Relaxed crystal structures

Ti3Te2O12 (P312), relaxed in r2SCAN:
{"group": "P312", "cell": {"a": 5.002, "c": 8.974}, "sites": [["Te", "1c", "1/3", "2/3", 0], ["Ti", "1e", "2/3", "1/3", 0], ["Ti", "2g", 0, 0, 0.2805], ["Te", "1f", "2/3", "1/3", 0.5], ["O", "6l", 0.3455, 0.9942, 0.1168], ["O", "6l", 0.7007, 0.0406, 0.3739]]}

Ti3Te2O12 (P-31c), relaxed in r2SCAN:
{"group": "P-31c", "cell": {"a": 5.057, "c": 17.821}, "sites": [["Te", "2d", "2/3", "1/3", 0.25], ["Ti", "2a", 0, 0, 0.25], ["Ti", "4f", "1/3", "2/3", 0.3902], ["Te", "2b", 0, 0, 0], ["O", "12i", 0.6807, 0.6602, 0.3084], ["O", "12i", 0.0492, 0.7198, 0.4378]]}

Ti3Te2O12 (P-3), relaxed in r2SCAN:
{"group": "P-3", "cell": {"a": 5.153, "c": 9.387}, "sites": [["Ti", "1a", 0, 0, 0], ["Te", "2d", "1/3", "2/3", 0.2259], ["Ti", "2d", "2/3", "1/3", 0.2527], ["O", "6g", 0.3169, 0.9824, 0.1152], ["O", "6g", 0.6101, -0.0072, 0.3382]]}

Ti3Te2O12 (P321), relaxed in r2SCAN:
{"group": "P321", "cell": {"a": 8.586, "c": 9.285}, "sites": [["Te", "2d", "1/3", "2/3", 0.0101], ["Te", "2c", 0, 0, 0.2556], ["Te", "2d", "1/3", "2/3", 0.5027], ["Ti", "3e", 0.702, 0, 0], ["Ti", "6g", 0.3591, -0.0086, 0.2726], ["O", "6g", 0.1081, 0.2152, 0.1304], ["O", "6g", 0.4525, 0.886, 0.1194], ["O", "6g", 0.78, 0.5499, 0.1042], ["O", "6g", 0.2202, 0.0854, 0.3502], ["O", "6g", 0.5383, 0.7495, 0.3813], ["O", "6g", 0.8734, 0.4333, 0.3734]]}

Ti3Te2O12 (P321), relaxed in r2SCAN:
{"group": "P321", "cell": {"a": 8.668, "c": 9.586}, "sites": [["Te", "1a", 0, 0, 0], ["Te", "1b", 0, 0, 0.5], ["Te", "2d", "1/3", "2/3", 0.2309], ["Te", "2d", "1/3", "2/3", 0.7645], ["Ti", "3e", 0.3605, 0, 0], ["Ti", "6g", 0.7088, 0.0093, 0.2617], ["O", "6g", 0.1002, 0.215, 0.1091], ["O", "6g", 0.4382, 0.88, 0.1136], ["O", "6g", 0.7685, 0.5567, 0.1254], ["O", "6g", 0.2029, 0.108, 0.3816], ["O", "6g", 0.5472, 0.7904, 0.3328], ["O", "6g", 0.8762, 0.4726, 0.338]]}
